Relaxed surfaces of Cd4TeS3 (P3m1)

Miller indices refer to the conventional cell with roughly a = 4.3 Å, c = 14.0 Å. A slab's termination, or an adsorbate's site, needn't be the most stable one. Unless it was free, the lattice is the bulk crystal's, which may come from another functional.

A (11-20) slab (20 Cd, 15 S and 5 Te atoms), relaxed in r2SCAN:
40
Lattice="7.4101 0 0 0 13.9558 0 0 0 22.9364" pbc="T T F"
Te 5.929 2.844 6.576
S 1.307 6.524 7.186
S 6.083 9.88 7.229
S 1.301 13.227 7.25
Cd 0.779 4.132 7.407
Cd 6.555 0.399 7.707
Cd 6.577 7.557 7.806
Cd 0.829 10.896 7.824
Cd 5.025 3.849 9.051
Te 2.433 2.808 9.185
Cd 2.502 7.203 9.305
Cd 4.931 10.627 9.343
Cd 2.512 13.911 9.348
S 4.959 6.409 9.361
S 2.492 9.791 9.377
S 4.988 13.208 9.368
Te 6.128 2.845 11.468
Cd 1.301 3.952 11.468
S 1.262 6.5 11.468
Cd 6.183 7.205 11.468
S 6.17 9.791 11.468
Cd 1.233 10.542 11.468
S 1.273 13.123 11.468
Cd 6.244 13.954 11.468
S 4.959 6.409 13.576
Cd 2.502 7.203 13.632
S 2.492 9.791 13.559
Cd 4.931 10.627 13.593
S 4.988 13.208 13.568
Cd 2.512 13.911 13.588
Te 2.433 2.808 13.751
Cd 5.025 3.849 13.885
Cd 6.577 7.557 15.13
Cd 0.829 10.896 15.112
Cd 6.555 0.399 15.229
Cd 0.779 4.132 15.53
S 6.083 9.88 15.707
S 1.301 13.227 15.686
S 1.307 6.524 15.751
Te 5.929 2.844 16.36

A (10-10) slab (12 Cd, 9 S and 3 Te atoms), relaxed in r2SCAN with the first 8 atoms held:
24
Lattice="4.2782 0 0 0 13.9558 0 0 0 23.0251" pbc="T T F"
Te 0 2.826 10.895
Cd 0 7.335 10.895
S 0 9.889 10.895
Cd 0 13.944 10.895
Cd 2.139 4.051 12.13
S 2.139 6.588 12.13
Cd 2.139 10.635 12.13
S 2.139 13.189 12.13
Te 2.139 2.985 6.591
S 2.139 9.958 7.263
Cd 2.139 0.537 7.761
Cd 2.139 7.629 7.92
Cd 0 3.773 8.212
Cd 0 10.669 8.403
S 0 13.284 8.435
S 0 6.414 8.496
Cd 2.139 0.037 14.601
Cd 2.139 7.325 14.624
S 2.139 9.916 14.566
Te 2.139 2.937 14.784
Cd 0 11.068 15.168
Cd 0 4.485 15.474
S 0 13.396 15.801
S 0 6.855 15.877

A (11-21) slab (20 Cd, 15 S and 5 Te atoms), relaxed in r2SCAN with the first 16 atoms held:
40
Lattice="7.4101 0 0 3.705 14.1188 0 0 0 24.5221" pbc="T T F"
S 6.175 9.451 10.375
Cd 8.645 10.188 10.487
S 8.645 12.713 10.875
Cd 6.175 13.459 10.989
Te 2.47 2.145 11.419
Cd 4.94 3.356 11.604
S 4.94 5.864 11.989
Cd 2.47 6.602 12.102
S 2.47 9.127 12.489
Cd 4.94 9.864 12.602
S 4.94 12.389 12.989
Cd 9.88 13.135 13.103
Te 6.175 1.821 13.533
Cd 1.235 3.032 13.719
S 8.645 5.54 14.103
Cd 6.175 6.278 14.216
Te 2.119 3.423 6.431
Cd 4.438 4.251 7.399
S 5.115 6.613 7.762
S 9.747 9.7 8.295
Cd 2.858 7.277 8.474
S 4.965 13.08 8.824
Cd 1.415 3.493 9.049
Cd 4.473 10.677 8.952
Te 6.094 2.668 9.125
Cd 10.209 14.089 9.419
Cd 6.268 6.874 9.947
S 8.68 6.017 9.978
S 6.237 8.806 14.537
Cd 8.654 9.551 14.652
S 8.41 12.153 14.982
Cd 6.008 13.292 15.173
Cd 4.496 2.923 15.442
Cd 2.881 6.375 15.796
Te 2.146 1.752 16.162
S 5.009 5.234 16.199
Cd 4.732 9.602 16.309
Cd 10.24 12.215 16.474
S 2.473 8.669 16.683
S 5.032 11.912 17.227
